Relaxed point defects in SiB3N4 (R-3m)

Each is one defect in a periodic cell, named by the atoms that it adds and removes. Nearby atoms may have rearranged, and its site needn't be the most stable one. Unless it was free, the lattice is the bulk crystal's, which may come from another functional.

Si in place of one N atom (B36N47Si13, charge +1), loosely relaxed in r2SCAN+rVV10:
96
Lattice="5.1635 -8.9434 0 -2.5817 -7.4528 6.7688 -7.7452 -1.4906 -6.7688" pbc="T T T"
Si -2.572 -10.439 -5.654
Si -5.16 -5.972 -5.676
N -5.162 -8.954 -5.006
N -2.58 -8.88 -4.988
B -3.859 -8.205 -4.98
N -3.807 -6.758 -5.017
N -5.16 -4.405 -5.026
B -6.439 -3.727 -5.014
N -6.383 -2.284 -5.006
B -6.465 -6.701 -1.963
N -2.573 -6.001 -1.981
N -3.917 -3.685 -1.972
B -5.214 -13.447 -1.863
B -6.51 -11.198 -1.884
B -7.755 -8.922 -1.933
B 2.583 -8.929 -1.906
N -6.521 -8.152 -1.936
N 1.349 -8.16 -1.889
B -9.034 -6.71 -1.916
B -3.867 -6.659 -1.934
B 1.301 -6.708 -1.916
B -1.276 -6.644 -1.894
N -7.751 -6.024 -1.917
N -5.162 -5.949 -1.947
N 0.018 -5.923 -1.88
B -5.135 -4.474 -1.919
B 0.013 -4.432 -1.936
N -1.211 -3.668 -1.939
B -3.826 -2.242 -1.888
B -1.263 -2.226 -1.93
N -2.553 -1.484 -1.873
N -3.821 -8.066 -1.662
N -4.017 -12.697 -1.611
N -1.165 -12.679 -1.624
N -5.26 -10.534 -1.646
N 0.089 -10.53 -1.616
N -1.328 -8.052 -1.616
B -4.145 -11.327 -1.272
B -2.578 -8.622 -1.272
Si -2.569 -4.453 -1.314
B -1.023 -11.322 -1.24
Si -5.223 -8.898 -1.153
Si -2.583 -13.479 -1.111
Si 0.059 -8.904 -1.097
Si -2.603 -10.414 -0.419
Si -2.58 -4.474 1.062
Si -2.576 -13.49 1.224
Si -5.22 -8.914 1.18
Si 0.061 -8.921 1.231
N 2.589 -11.858 1.729
B 3.868 -11.18 1.744
N -3.789 -9.747 1.66
N -1.358 -9.741 1.742
N 3.815 -9.736 1.747
N -3.932 -5.263 1.722
N -1.221 -5.26 1.707
N 1.23 -5.26 1.748
B 0.005 -4.49 1.737
N 0.005 -2.988 1.678
N -2.576 -16.408 1.822
B -5.169 -13.45 1.835
B 0.013 -13.443 1.831
N -5.163 -11.939 1.772
N -2.577 -11.857 1.756
N 0.009 -11.936 1.783
B -6.473 -11.184 1.823
B -3.884 -11.206 1.809
B -1.273 -11.2 1.832
B 1.321 -11.184 1.835
B -7.748 -8.971 1.848
B 2.6 -8.968 1.835
B -2.575 -8.932 1.801
N -2.576 -7.457 1.762
B -3.88 -6.701 1.816
B -1.271 -6.694 1.814
B 1.287 -6.698 1.831
B -3.888 -15.664 1.86
B -1.273 -15.656 1.91
N -3.941 -14.215 1.898
N -1.212 -14.211 1.905
N -6.516 -9.739 1.875
N 1.371 -9.74 1.904
N -5.153 -7.385 1.89
N 0.003 -7.372 1.894
N 1.321 -11.158 4.84
B -1.313 -9.68 4.841
N -2.579 -9.001 4.847
N 1.219 -15.616 4.884
B 1.266 -14.181 4.858
N -0.006 -13.496 4.867
N 2.558 -13.44 4.908
N -1.354 -11.122 4.851
N -0.031 -8.934 4.891
N -1.228 -6.659 4.871
Si -0.021 -11.931 5.508
Si -2.581 -7.447 5.524

Si in place of one N atom (B36N47Si13, charge +3), loosely relaxed in r2SCAN+rVV10:
96
Lattice="5.1635 -8.9434 0 -2.5817 -7.4528 6.7688 -7.7452 -1.4906 -6.7688" pbc="T T T"
Si -2.557 -10.462 -5.803
Si -5.105 -6.049 -5.575
N -6.326 -2.327 -5.23
B -6.363 -3.785 -5.057
N -3.721 -6.843 -4.956
N -7.662 -4.519 -4.977
N -5.091 -4.454 -5.005
N -5.088 -8.995 -4.878
N -6.446 -6.805 -4.874
B -3.818 -8.248 -4.805
N -3.757 -11.202 -4.641
N -2.5 -9.04 -4.648
Si -2.664 -10.385 -3.281
B -1.12 -11.261 -2.385
N -1.232 -12.628 -2.014
N 0.025 -10.494 -2.039
N -4.004 -12.529 -1.859
B -4.223 -11.149 -1.876
B 2.501 -8.893 -1.908
B -2.754 -8.651 -1.853
N 1.274 -8.131 -1.866
B 1.224 -6.689 -1.866
B -9.101 -6.634 -1.869
N -7.828 -5.962 -1.859
B -1.341 -2.219 -1.851
B -5.262 -13.353 -1.842
B -7.836 -8.868 -1.766
N -1.451 -8.163 -1.815
B -1.367 -6.661 -1.792
B -6.558 -6.647 -1.763
N -0.074 -5.938 -1.768
B -5.181 -4.427 -1.787
B -0.062 -4.424 -1.803
N -1.282 -3.658 -1.827
B -3.877 -2.232 -1.849
N -2.619 -1.453 -1.786
B -6.614 -11.136 -1.722
N -5.349 -10.42 -1.66
N -6.629 -8.087 -1.667
N -3.962 -8.057 -1.679
B -3.964 -6.604 -1.694
N -2.649 -6.012 -1.72
N -5.246 -5.9 -1.658
N -3.966 -3.663 -1.713
Si -2.591 -13.322 -1.266
Si -0.044 -8.993 -1.251
Si -2.592 -4.43 -1.101
Si -5.299 -8.853 -0.987
Si -2.513 -13.444 1.099
Si 0.06 -9.002 1.115
Si -2.5 -4.497 1.23
Si -5.102 -8.968 1.319
N -3.87 -14.301 1.716
N -1.15 -14.242 1.707
N 1.473 -9.759 1.733
B -7.67 -9.02 1.736
N -2.504 -16.464 1.765
B -1.197 -15.674 1.832
B -5.082 -13.499 1.799
B 0.077 -13.468 1.797
N -5.087 -12.005 1.759
N 0.095 -11.959 1.752
N -2.504 -11.907 1.809
B -6.392 -11.247 1.812
B -3.782 -11.237 1.832
B -1.223 -11.223 1.815
B 1.389 -11.209 1.825
N -3.727 -9.788 1.831
N -1.275 -9.779 1.805
B -2.501 -9.007 1.839
N -2.51 -7.502 1.792
N 0.071 -7.434 1.765
B -1.212 -6.755 1.824
N -3.862 -5.29 1.846
N -1.147 -5.306 1.844
B -3.76 -15.716 1.886
N 2.692 -11.856 1.873
N -6.467 -9.801 1.86
B 2.639 -8.975 1.934
N -5.091 -7.405 1.945
B 1.327 -6.752 1.87
B -3.805 -6.734 1.887
B 0.074 -4.55 1.869
B 3.977 -11.246 1.953
N 1.133 -15.554 4.82
B 1.192 -14.107 4.845
N -0.086 -13.453 4.884
N 2.501 -13.347 4.944
N -2.653 -8.991 4.909
N -1.303 -6.594 4.924
N 1.274 -11.085 5.002
B -1.385 -9.667 4.983
N -1.427 -11.105 5.054
N -0.118 -8.886 5.065
Si -2.689 -7.395 5.393
Si -0.067 -11.934 5.617

Si in place of one N atom (B36N47Si13, charge +5), loosely relaxed in r2SCAN+rVV10:
96
Lattice="5.1635 -8.9434 0 -2.5817 -7.4528 6.7688 -7.7452 -1.4906 -6.7688" pbc="T T T"
Si -2.584 -10.433 -5.906
Si -5.177 -6.001 -5.588
N -5.192 -4.405 -4.965
N -5.163 -8.967 -4.895
N -6.518 -6.768 -4.899
N -3.807 -6.804 -4.941
N -7.744 -4.497 -4.932
B -6.465 -3.785 -4.877
N -3.828 -11.182 -4.762
B -3.906 -8.215 -4.824
N -6.493 -2.244 -4.771
N -2.584 -9.011 -4.7
Si -2.574 -10.493 -3.569
B -4.165 -11.341 -1.899
B -1.015 -11.318 -1.895
B -7.726 -8.915 -1.905
B 2.562 -8.915 -1.928
B -9.018 -6.685 -1.92
B 1.308 -6.691 -1.854
B -3.82 -2.234 -1.855
B -1.283 -2.247 -1.917
B -5.211 -13.445 -1.843
N -3.936 -12.667 -1.829
N -1.238 -12.646 -1.796
B -6.51 -11.186 -1.839
N -5.194 -10.47 -1.837
N 0.03 -10.462 -1.848
B -2.572 -8.475 -1.756
N -6.513 -8.142 -1.819
N -3.856 -8.123 -1.761
N -1.295 -8.112 -1.764
N 1.352 -8.14 -1.841
B -6.47 -6.7 -1.844
B -3.881 -6.63 -1.807
B -1.263 -6.612 -1.814
N -7.742 -6.02 -1.843
N -2.581 -6.015 -1.806
N -5.167 -5.937 -1.766
N 0.015 -5.923 -1.778
B -5.133 -4.471 -1.81
B 0.01 -4.424 -1.839
N -3.943 -3.667 -1.799
N -1.223 -3.673 -1.836
N -2.571 -1.473 -1.839
Si -2.59 -13.451 -1.102
Si -5.219 -8.926 -1.08
Si 0.066 -8.919 -1.089
Si -2.564 -4.438 -1.146
Si -2.582 -13.446 1.239
Si 0.01 -8.959 1.247
Si -2.57 -4.487 1.182
Si -5.172 -8.957 1.253
N -3.959 -14.263 1.826
N -1.214 -14.215 1.845
B -5.176 -13.461 1.844
B 0.016 -13.44 1.837
N -5.184 -11.962 1.782
N -2.586 -11.873 1.832
N 0.02 -11.934 1.775
N 2.614 -11.84 1.808
B -6.48 -11.205 1.833
B -3.867 -11.203 1.842
B -1.298 -11.199 1.834
B 1.314 -11.191 1.834
N -3.811 -9.761 1.824
N -1.362 -9.757 1.805
N -6.567 -9.749 1.826
N 1.404 -9.738 1.83
B -2.586 -8.979 1.829
N -2.582 -7.477 1.769
B -3.874 -6.713 1.837
B -1.288 -6.725 1.84
N -3.931 -5.269 1.812
N -1.222 -5.28 1.829
N -2.581 -16.419 1.867
B -3.846 -15.674 1.941
B -1.255 -15.647 1.879
B 3.885 -11.229 1.896
B -7.734 -8.946 1.915
B 2.572 -8.943 1.923
N -5.161 -7.388 1.861
N 0.001 -7.393 1.863
B 1.26 -6.712 1.89
B -0.004 -4.532 1.867
N 1.192 -15.585 4.774
B 1.259 -14.142 4.847
N -2.58 -9.037 4.788
N -1.195 -6.638 4.793
N -0.003 -13.474 4.928
N 2.573 -13.418 4.935
B -1.295 -9.697 4.874
N -1.352 -11.12 4.968
N 1.356 -11.128 4.978
N -0.01 -8.923 4.953
Si -2.585 -7.436 5.191
Si -0.013 -11.927 5.613

Si in place of one N atom (B36N47Si13, charge -1), loosely relaxed in r2SCAN+rVV10:
96
Lattice="5.1635 -8.9434 0 -2.5817 -7.4528 6.7688 -7.7452 -1.4906 -6.7688" pbc="T T T"
Si -2.584 -10.435 -5.625
Si -5.16 -5.968 -5.596
N -5.165 -8.949 -5.04
N -2.579 -8.864 -5
B -3.859 -8.197 -4.964
N -6.526 -6.756 -4.975
N -3.803 -6.75 -4.959
N -7.747 -4.477 -5.021
N -5.162 -4.398 -4.965
B -6.442 -3.721 -4.967
N -6.381 -2.28 -5.013
B -5.214 -13.453 -1.9
N -4.007 -12.707 -1.9
N -1.165 -12.687 -1.92
B -6.509 -11.201 -1.894
N -5.26 -10.529 -1.909
N 0.102 -10.52 -1.913
N -3.826 -8.078 -1.918
N -1.314 -8.062 -1.901
B -3.862 -6.662 -1.928
B -1.269 -6.645 -1.889
N -5.154 -5.955 -1.852
N -2.566 -5.996 -1.876
B -5.12 -4.483 -1.929
N -3.898 -3.692 -1.875
B -3.811 -2.246 -1.896
B -7.737 -8.922 -1.808
B 2.58 -8.933 -1.801
N -6.511 -8.157 -1.763
B -9.019 -6.709 -1.816
B -6.46 -6.709 -1.818
B 1.302 -6.717 -1.789
N -7.743 -6.03 -1.77
N 0.025 -5.924 -1.762
B 0.017 -4.436 -1.799
N -1.202 -3.67 -1.764
B -1.257 -2.23 -1.814
N -2.541 -1.487 -1.773
B -4.062 -11.288 -1.679
B -1.1 -11.274 -1.684
B -2.569 -8.725 -1.679
N 1.359 -8.161 -1.735
Si -2.578 -13.349 -1.232
Si -5.104 -8.972 -1.232
Si -0.052 -8.973 -1.218
Si -2.574 -4.466 -1.181
Si -2.577 -10.43 -0.824
Si -2.579 -13.351 1.154
Si -5.1 -8.98 1.153
Si -0.062 -8.983 1.175
Si -2.589 -4.48 1.177
N -2.582 -16.4 1.686
B -1.282 -15.651 1.736
N -3.936 -14.196 1.731
N -1.226 -14.204 1.737
N -6.514 -9.733 1.726
N -5.164 -7.382 1.737
B -3.88 -15.641 1.758
B -5.159 -13.432 1.808
B -0.007 -13.436 1.814
N -5.158 -11.926 1.797
N -0.01 -11.93 1.809
N 2.577 -11.853 1.806
B -6.462 -11.174 1.802
B 1.295 -11.178 1.819
B 3.857 -11.175 1.803
N 1.349 -9.737 1.754
N 3.798 -9.733 1.764
B -7.737 -8.961 1.751
B 2.572 -8.963 1.776
N -2.585 -7.465 1.816
N -0.007 -7.385 1.759
B -3.89 -6.709 1.817
B -1.283 -6.71 1.824
B 1.273 -6.715 1.781
N -3.943 -5.262 1.821
N -1.226 -5.263 1.807
B -0.002 -4.491 1.809
N -2.585 -11.872 2.009
B -3.859 -11.176 1.967
B -1.312 -11.177 1.97
N -3.822 -9.726 2.007
N -1.346 -9.726 2.018
B -2.585 -8.97 1.975
N 1.221 -15.619 4.938
B 1.27 -14.184 4.929
N 1.313 -11.166 4.899
B -1.304 -9.682 4.944
N -2.572 -9.008 4.947
N -1.218 -6.662 4.948
N -0.002 -13.502 4.964
N 2.561 -13.446 4.967
N -1.353 -11.122 4.987
N -0.027 -8.935 4.987
Si -0.006 -11.933 5.6
Si -2.579 -7.444 5.578

Si in place of one N atom (B36N47Si13, charge -3), loosely relaxed in r2SCAN+rVV10:
96
Lattice="5.1635 -8.9434 0 -2.5817 -7.4528 6.7688 -7.7452 -1.4906 -6.7688" pbc="T T T"
Si -2.615 -10.439 -5.772
Si -4.954 -6.085 -5.514
N -2.638 -8.84 -5.251
N -5.169 -4.353 -5.252
B -6.444 -3.726 -5.138
N -6.429 -2.263 -5.081
B -3.96 -8.239 -4.949
Si -3.93 -6.723 -3.702
N 0.033 -10.526 -1.857
B 2.606 -8.937 -1.886
N 1.387 -8.164 -1.856
B -1.248 -2.265 -1.864
B -5.145 -13.403 -1.845
N -3.915 -12.631 -1.827
N -1.197 -12.632 -1.824
B -6.411 -11.194 -1.831
B -3.857 -11.185 -1.793
B -1.251 -11.198 -1.835
N -5.133 -10.505 -1.776
B -7.697 -8.922 -1.835
N -1.337 -8.161 -1.836
B -9.002 -6.709 -1.827
B 1.341 -6.707 -1.83
B 0.042 -4.465 -1.784
B -3.855 -2.271 -1.829
N -2.552 -1.505 -1.807
N -2.546 -10.452 -1.714
N -6.48 -8.15 -1.697
B -3.831 -6.729 -1.718
B -1.272 -6.706 -1.658
N -7.733 -6.042 -1.724
N 0.048 -5.965 -1.722
N -3.912 -3.71 -1.698
N -1.195 -3.7 -1.732
B -2.565 -8.936 -1.64
B -6.438 -6.69 -1.613
B -5.151 -4.48 -1.647
N -2.496 -6.064 -1.368
N -5.193 -5.93 -1.35
N -3.731 -8.208 -1.321
Si -2.552 -13.391 -1.161
Si 0.024 -8.951 -1.236
Si -5.168 -8.987 -1.002
Si -2.542 -4.442 -0.994
Si -2.597 -13.375 1.131
Si -0.031 -8.958 1.096
Si -5.228 -8.951 1.288
Si -2.595 -4.433 1.3
N 1.185 -5.289 1.467
B -3.955 -15.611 1.619
N -4.005 -14.17 1.584
N 2.487 -7.53 1.564
B 1.224 -6.721 1.603
N -2.624 -16.372 1.689
N -5.165 -11.814 1.707
N 3.774 -9.733 1.665
B 2.527 -8.985 1.677
N -0.06 -7.386 1.718
B 0.015 -4.503 1.675
N -0.018 -2.985 1.657
B -1.333 -15.624 1.816
N -1.275 -14.177 1.85
N -0.035 -11.924 1.812
N -2.614 -11.823 1.825
B -1.337 -11.159 1.834
B 3.853 -11.168 1.802
B -6.507 -11.128 1.757
B -3.887 -11.118 1.82
N 1.308 -9.76 1.757
N -1.388 -9.714 1.77
B -7.806 -8.927 1.805
B -2.608 -8.922 1.85
N -5.208 -7.35 1.847
N -2.619 -7.43 1.826
B -1.315 -6.693 1.825
B -0.044 -13.424 1.873
B -5.186 -13.336 1.904
B 1.271 -11.18 1.887
N -3.824 -9.678 1.896
B -3.923 -6.687 1.863
N -1.23 -5.252 1.867
N -3.975 -5.24 1.874
N 2.567 -11.832 1.982
N -6.587 -9.689 1.967
N -2.551 -9.043 4.8
N 1.247 -15.619 4.853
B 1.301 -14.162 4.901
N 0.033 -13.489 4.931
N 2.608 -13.42 4.948
N -1.313 -11.152 4.943
N 1.38 -11.144 4.918
B -1.265 -9.717 4.867
N 0.032 -8.943 4.948
N -1.187 -6.674 4.88
Si -2.557 -7.483 5.459
Si 0.052 -11.936 5.673

Si in place of one N atom (B36N47Si13, charge +2, atomic moments summing to 0.7 μB), loosely relaxed in r2SCAN+rVV10:
96
Lattice="5.1635 -8.9434 0 -2.5817 -7.4528 6.7688 -7.7452 -1.4906 -6.7688" pbc="T T T"
Si -2.553 -10.465 -5.747
Si -5.114 -6.045 -5.559
N -6.312 -2.335 -5.228
N -3.721 -6.833 -4.968
N -7.665 -4.516 -4.963
N -5.088 -4.455 -4.984
B -6.361 -3.781 -5.041
N -5.09 -8.992 -4.912
N -6.451 -6.803 -4.855
B -3.811 -8.246 -4.843
N -3.779 -11.206 -4.68
N -2.501 -9.015 -4.703
Si -2.724 -10.344 -3.133
B -1.144 -11.255 -2.382
N 0.013 -10.487 -2.05
N -1.241 -12.631 -2.022
B -4.201 -11.211 -1.982
B -2.707 -8.64 -1.985
B 2.504 -8.893 -1.893
N 1.283 -8.122 -1.863
B -5.277 -13.393 -1.795
N -4.048 -12.608 -1.844
N -1.423 -8.079 -1.82
B -9.098 -6.659 -1.831
B 1.227 -6.679 -1.846
B -1.356 -6.623 -1.756
N -7.821 -5.989 -1.826
B -5.191 -4.425 -1.775
B -0.06 -4.408 -1.782
N -1.284 -3.644 -1.806
B -3.89 -2.22 -1.845
B -1.34 -2.208 -1.839
N -2.625 -1.45 -1.78
B -6.603 -11.158 -1.713
N -5.341 -10.462 -1.717
B -7.821 -8.882 -1.745
N -6.607 -8.106 -1.663
N -3.93 -8.034 -1.732
B -6.544 -6.664 -1.739
B -3.951 -6.597 -1.677
N -2.647 -5.978 -1.695
N -0.061 -5.908 -1.734
N -3.979 -3.65 -1.693
N -5.243 -5.896 -1.632
Si -2.605 -13.332 -1.28
Si -0.062 -8.968 -1.288
Si -5.239 -8.89 -1.06
Si -2.6 -4.406 -1.076
Si -2.509 -13.436 1.085
Si 0.052 -9.002 1.092
Si -5.089 -8.976 1.235
Si -2.506 -4.49 1.244
N -2.505 -16.463 1.737
N -3.868 -14.29 1.699
N -1.154 -14.242 1.705
N 1.463 -9.759 1.712
B -7.665 -9.022 1.715
N 0.068 -7.433 1.745
B -1.2 -15.679 1.803
B -5.082 -13.494 1.785
B 0.072 -13.471 1.801
N -5.085 -11.998 1.751
N 0.089 -11.962 1.755
N -2.506 -11.904 1.81
B -6.389 -11.24 1.802
B -3.783 -11.23 1.828
B -1.226 -11.221 1.816
B 1.383 -11.206 1.828
N -6.451 -9.794 1.818
N -3.731 -9.783 1.831
N -1.278 -9.777 1.8
B -2.505 -9.006 1.833
N -2.513 -7.5 1.787
B -1.214 -6.754 1.819
B -3.768 -15.711 1.855
N 2.682 -11.857 1.9
B 2.639 -8.979 1.899
N -5.093 -7.415 1.886
B 1.326 -6.752 1.86
B -3.811 -6.738 1.867
N -3.866 -5.291 1.855
N -1.153 -5.304 1.853
B 0.069 -4.545 1.886
B 3.968 -11.235 1.956
N 1.14 -15.57 4.848
B 1.194 -14.128 4.879
N -0.08 -13.46 4.909
N -2.651 -8.985 4.922
N 2.493 -13.385 4.991
N 1.26 -11.111 5.023
B -1.381 -9.659 4.996
N -1.294 -6.614 4.96
N -1.428 -11.095 5.06
N -0.109 -8.895 5.083
Si -2.683 -7.402 5.456
Si -0.082 -11.937 5.634

Si in place of one N atom (B36N47Si13, charge +4, atomic moments summing to 0.6 μB), loosely relaxed in r2SCAN+rVV10:
96
Lattice="5.1635 -8.9434 0 -2.5817 -7.4528 6.7688 -7.7452 -1.4906 -6.7688" pbc="T T T"
Si -2.585 -10.438 -5.852
Si -5.165 -6.036 -5.577
N -7.742 -4.531 -4.971
N -5.188 -4.436 -4.973
N -5.158 -8.998 -4.881
N -6.513 -6.801 -4.897
N -3.802 -6.84 -4.912
B -6.464 -3.806 -4.922
N -3.834 -11.218 -4.81
B -3.896 -8.253 -4.779
N -6.484 -2.28 -4.835
N -2.576 -9.046 -4.623
Si -2.579 -10.568 -3.468
B -4.114 -11.219 -2.088
B -1.06 -11.22 -2.099
B -5.207 -13.39 -1.851
N -3.964 -12.599 -1.929
N -1.212 -12.591 -1.884
N 0.072 -10.457 -1.872
B 2.573 -8.893 -1.893
B -9.022 -6.646 -1.907
N -7.746 -5.979 -1.863
B -1.275 -2.219 -1.862
N -6.404 -12.594 -1.766
B -6.517 -11.158 -1.788
N -5.237 -10.454 -1.837
B -7.738 -8.883 -1.85
N -6.526 -8.104 -1.767
N 1.36 -8.118 -1.813
B -6.477 -6.663 -1.821
B 1.309 -6.673 -1.844
B -3.892 -6.603 -1.791
B -1.261 -6.597 -1.805
N -2.58 -6.001 -1.81
N 0.015 -5.905 -1.765
B -5.137 -4.425 -1.81
B 0.012 -4.401 -1.81
N -3.926 -3.651 -1.781
N -1.218 -3.651 -1.808
B -3.811 -2.215 -1.822
N -2.555 -1.45 -1.789
B -2.581 -8.423 -1.716
N -3.868 -8.098 -1.728
N -1.295 -8.098 -1.746
N -5.17 -5.904 -1.749
Si -2.598 -13.356 -1.223
Si -5.23 -8.931 -1.077
Si 0.071 -8.936 -1.107
Si -2.559 -4.43 -1.137
Si -2.592 -13.452 1.143
Si 0.007 -8.987 1.231
Si -2.572 -4.516 1.185
Si -5.168 -8.983 1.255
N -2.583 -16.45 1.845
B -1.263 -15.672 1.841
N -3.952 -14.293 1.771
N -1.225 -14.241 1.755
B -5.169 -13.494 1.837
B 0.006 -13.468 1.798
N -5.18 -11.994 1.779
N 0.016 -11.962 1.756
N -2.587 -11.905 1.823
N 2.614 -11.868 1.802
B -6.478 -11.237 1.827
B -3.864 -11.233 1.842
B -1.301 -11.229 1.824
B 1.314 -11.221 1.821
N -6.56 -9.782 1.819
N -3.81 -9.789 1.839
N -1.361 -9.784 1.809
N 1.4 -9.769 1.815
B -2.585 -9.008 1.841
N -2.583 -7.504 1.779
B -1.286 -6.754 1.849
B -3.878 -6.74 1.843
N -3.938 -5.296 1.809
N -1.22 -5.309 1.829
B -3.845 -15.703 1.944
B 3.89 -11.252 1.86
B -7.735 -8.983 1.889
B 2.575 -8.98 1.912
N -5.165 -7.413 1.868
N 0.001 -7.425 1.868
B 1.263 -6.746 1.899
B 0.001 -4.562 1.857
N 1.201 -15.559 4.801
N -1.202 -6.604 4.837
B 1.266 -14.114 4.851
N -0.005 -13.453 4.908
N 2.571 -13.377 4.94
B -1.299 -9.668 4.942
N -2.578 -9.002 4.867
N -1.354 -11.096 5.016
N -0.025 -8.894 5.019
Si -2.586 -7.398 5.288
Si -0.009 -11.923 5.625

Si in place of one N atom (B36N47Si13, charge -2, atomic moments summing to 0.4 μB), loosely relaxed in r2SCAN+rVV10:
96
Lattice="5.1635 -8.9434 0 -2.5817 -7.4528 6.7688 -7.7452 -1.4906 -6.7688" pbc="T T T"
Si -2.608 -10.462 -5.783
Si -4.993 -6.058 -5.53
N -2.624 -8.855 -5.282
N -5.162 -4.356 -5.181
B -6.445 -3.726 -5.104
N -6.419 -2.267 -5.086
B -3.933 -8.31 -4.905
Si -3.885 -6.748 -3.772
B -5.147 -13.399 -1.866
N -1.201 -12.625 -1.851
B -1.259 -11.189 -1.85
N 0.026 -10.522 -1.86
B 2.599 -8.936 -1.889
B -1.255 -2.266 -1.865
N -3.921 -12.624 -1.847
B -6.42 -11.188 -1.832
B -3.866 -11.177 -1.807
N -5.145 -10.502 -1.777
B -7.709 -8.918 -1.829
N -1.349 -8.158 -1.834
N 1.38 -8.162 -1.841
B -9.011 -6.707 -1.842
B 1.328 -6.708 -1.816
B -3.862 -2.265 -1.831
N -2.558 -1.501 -1.809
N -2.557 -10.442 -1.727
B -2.579 -8.927 -1.661
N -6.493 -8.145 -1.694
B -3.858 -6.715 -1.745
B -1.291 -6.706 -1.664
N -7.744 -6.039 -1.731
N 0.032 -5.967 -1.696
B -5.16 -4.471 -1.662
B 0.031 -4.468 -1.744
N -3.922 -3.705 -1.701
N -1.203 -3.699 -1.723
B -6.452 -6.688 -1.619
N -3.755 -8.189 -1.375
N -2.527 -6.059 -1.412
N -5.203 -5.927 -1.388
Si -2.556 -13.382 -1.193
Si 0.012 -8.951 -1.239
Si -5.174 -8.98 -1.013
Si -2.557 -4.445 -1.005
Si -2.577 -13.365 1.109
Si -0.028 -8.958 1.118
Si -5.216 -8.949 1.285
Si -2.595 -4.437 1.297
N 1.191 -5.289 1.533
B -3.942 -15.616 1.604
N -3.982 -14.169 1.555
N 2.506 -7.538 1.595
B 1.239 -6.727 1.649
N -2.622 -16.374 1.674
N -5.146 -11.821 1.736
N 3.779 -9.74 1.665
B 2.534 -9 1.688
N -0.048 -7.384 1.728
B 0.012 -4.498 1.704
N -0.015 -2.985 1.673
B -1.327 -15.625 1.806
N -1.268 -14.18 1.829
N -0.03 -11.928 1.812
N -2.603 -11.823 1.823
B -1.326 -11.158 1.839
B 3.853 -11.174 1.806
B -6.49 -11.131 1.794
B -3.868 -11.112 1.832
N 1.315 -9.765 1.76
N -1.381 -9.713 1.791
B -7.796 -8.931 1.794
N -5.203 -7.351 1.843
N -2.61 -7.428 1.824
B -1.307 -6.692 1.826
B -0.036 -13.427 1.868
B -5.114 -13.322 1.945
B 1.275 -11.186 1.886
N -3.815 -9.676 1.898
B -2.597 -8.919 1.86
B -3.917 -6.687 1.864
N -1.227 -5.251 1.864
N -3.967 -5.242 1.878
N 2.568 -11.837 1.978
N -6.575 -9.691 1.956
N 1.24 -15.617 4.838
N -2.555 -9.048 4.795
B 1.294 -14.164 4.883
N 0.023 -13.491 4.937
N 2.596 -13.416 4.936
N 1.374 -11.141 4.913
B -1.27 -9.716 4.901
N -1.197 -6.67 4.875
N -1.323 -11.151 5.018
N 0.024 -8.939 4.968
Si -2.567 -7.485 5.437
Si 0.064 -11.942 5.658

B in place of one Si atom (B37N48Si11, charge +1), loosely relaxed in r2SCAN+rVV10:
96
Lattice="5.1635 -8.9434 0 -2.5817 -7.4528 6.7688 -7.7452 -1.4906 -6.7688" pbc="T T T"
Si -5.153 -5.951 -5.571
N -5.165 -8.944 -4.977
N -6.523 -6.739 -4.956
N -7.748 -4.461 -4.983
N -5.201 -4.365 -4.952
N -3.844 -11.157 -4.887
B -2.588 -10.43 -4.877
N -2.592 -8.979 -4.872
B -3.857 -8.239 -4.919
N -3.808 -6.784 -4.945
B -6.485 -3.677 -4.926
N -6.493 -2.212 -4.878
B -5.173 -13.393 -1.873
B -6.45 -11.183 -1.87
B -7.751 -8.929 -1.915
B 2.571 -8.926 -1.916
B -9.035 -6.701 -1.919
B -3.894 -2.237 -1.867
B -1.292 -2.237 -1.917
N -2.586 -1.481 -1.872
N -3.947 -12.628 -1.821
N -1.237 -12.629 -1.771
B -3.895 -11.183 -1.814
B -1.287 -11.185 -1.796
N -5.174 -10.505 -1.82
N -0.008 -10.504 -1.819
B -2.59 -8.922 -1.763
B -6.479 -6.71 -1.771
B -3.872 -6.708 -1.766
B -1.305 -6.705 -1.759
B 1.303 -6.703 -1.753
N -7.765 -6.046 -1.753
N -2.588 -6.035 -1.753
B -5.177 -4.453 -1.798
B 0 -4.446 -1.754
N -3.949 -3.682 -1.826
N -1.222 -3.666 -1.751
N -2.591 -10.429 -1.734
N -6.549 -8.155 -1.745
N -3.816 -8.154 -1.737
N 1.368 -8.151 -1.744
N -1.365 -8.149 -1.74
N -5.177 -5.958 -1.721
N 0 -5.951 -1.695
Si -2.598 -4.451 -1.159
Si -2.606 -13.409 -1.142
Si -5.185 -8.955 -1.144
Si 0.003 -8.951 -1.15
Si -2.615 -13.431 1.183
Si -5.202 -8.954 1.192
Si 0.02 -8.954 1.189
Si -2.582 -4.436 1.176
N -2.6 -16.395 1.793
B -3.914 -15.693 1.844
B -1.307 -15.64 1.829
N -3.968 -14.239 1.807
N -1.234 -14.196 1.807
B -5.181 -13.454 1.837
B -0.016 -13.415 1.808
N -5.188 -11.935 1.782
N -2.597 -11.855 1.825
N 0.003 -11.916 1.753
N 2.608 -11.806 1.799
B -6.499 -11.166 1.838
B -3.885 -11.194 1.834
B -1.311 -11.189 1.816
B 1.32 -11.156 1.819
B 3.897 -11.127 1.833
N -6.575 -9.721 1.817
N -3.828 -9.736 1.834
N -1.36 -9.733 1.825
N 1.399 -9.716 1.806
B -7.807 -8.941 1.846
B 2.633 -8.941 1.838
N -5.179 -7.372 1.82
N 0.003 -7.376 1.819
B 1.292 -6.693 1.826
N -3.942 -5.238 1.82
N -1.228 -5.244 1.811
B 0.007 -4.466 1.822
B -2.594 -9.026 1.913
B -3.949 -6.66 1.906
B -1.226 -6.663 1.903
N -2.589 -7.45 2.182
Si -2.591 -7.448 4.13
N 1.2 -15.594 4.626
N -2.588 -9.033 4.628
N -1.218 -6.653 4.627
B 1.272 -14.15 4.852
N 2.573 -13.411 4.893
N 1.342 -11.139 4.919
B -1.302 -9.692 4.857
N -0.01 -8.936 4.899
N 0.004 -13.489 5.034
N -1.365 -11.12 5.041
Si 0.015 -11.905 5.648
